Computed properties of Zn2OCl2 (P-3m1)

This crystal was built from Ca2SCl2 (P-3m1; itself a constructed crystal) by replacing Ca by Zn, then replacing S by O.

Method
VASP relaxed the cell in HSE06+D3, with PBE PAW potentials (O, Cl, Zn), a 520 eV cutoff, Gaussian smearing of 0.02 eV, 25% exact exchange screened at 0.2 1/Å, and energies, forces and stresses corrected to twice the k-points along each axis by r2SCAN's change. That geometry also served for all-electron LDA+U (Elk; U - J of 7.5 eV on Zn 3d in the fully localised limit and Gaussian smearing of 0.05 eV). A copy was also relaxed with r2SCAN+D3(BJ) (our DFT code).

Computing times, on virtual CPUs of a shared AMD EPYC server
Method | k-points | One run
HSE06+D3 (VASP) | 5×5×2 | not given
r2SCAN+D3(BJ) (our DFT code) | 8×8×3 | 15 s on 1 CPU
LDA+U (Elk) | 8×8×3 | not given
r2SCAN+D3(BJ) (GPAW) | 8×8×3 | not given
TASK (VASP) | 8×8×3 | not given
M06-SX (VASP) | 5×5×2 | not given
RPA@r2SCAN (VASP) | n/a | not given
One run is the wall time to compute the 5-atom cell from scratch, at fixed geometry with those k-points, plus any analysis of its bands, orbitals and charges, which differs between methods. Semilocal runs correct the energies, forces and stresses of HSE06+D3 (VASP) for a coarse k-mesh, and a single run's time leaves them out. The RPA's time for a cell covers about twenty starts of its program, on the primitive cell and several k-meshes, which count as one run.

A machine-learned potential finds that this structure, once disturbed, distorts and gains at least 27 meV per atom. HSE06+D3 (VASP): In tests on layered crystals, this functional mostly had a layer's own lattice within 1%, but put the layers 2 to 3% too far apart. The HSE06+D3 k-mesh is coarse, which can put its gap about 0.05 eV off.

Structure
The crystal is trigonal (P-3m1). Its primitive cell in extended XYZ format, in Å:
5
Lattice="3.3126 0 0 -1.6563 2.8688 0 0 0 8.5097" pbc="T T T"
O 0 0 0
Cl 0 1.913 5.898
Cl 1.656 0.956 2.611
Zn 0 1.913 1.173
Zn 1.656 0.956 7.336

Stability
At 0 K, HSE06+D3 finds it unstable, with imaginary vibration at the zone centre (down to 64i cm⁻¹). The RPA's numerical error is about 5 meV per atom in a crystal with a clear gap and 15 in one without, or at times three times that, so it doesn't resolve smaller differences. In RPA@r2SCAN (VASP), at the HSE06+D3 geometry, this crystal's formation energy from the elements is −1.363 eV/atom.

Properties
Property | Method and value
Band gap (eV) | HSE06+D3 gives 3.37, r2SCAN+D3(BJ) gives 2.52, LDA+U gives 2.13
Formation energy (eV/atom) | r2SCAN+D3(BJ) gives −1.330
Volume per atom (Å³) | HSE06+D3 gives 16.17, r2SCAN+D3(BJ) gives 15.71
Harmonic-mean electron mass (m_e) | r2SCAN+D3(BJ) gives 0.322
Harmonic-mean hole mass (m_e) | r2SCAN+D3(BJ) gives 1.03

In HSE06+D3 the gap is direct; the valence edge is mainly Cl p.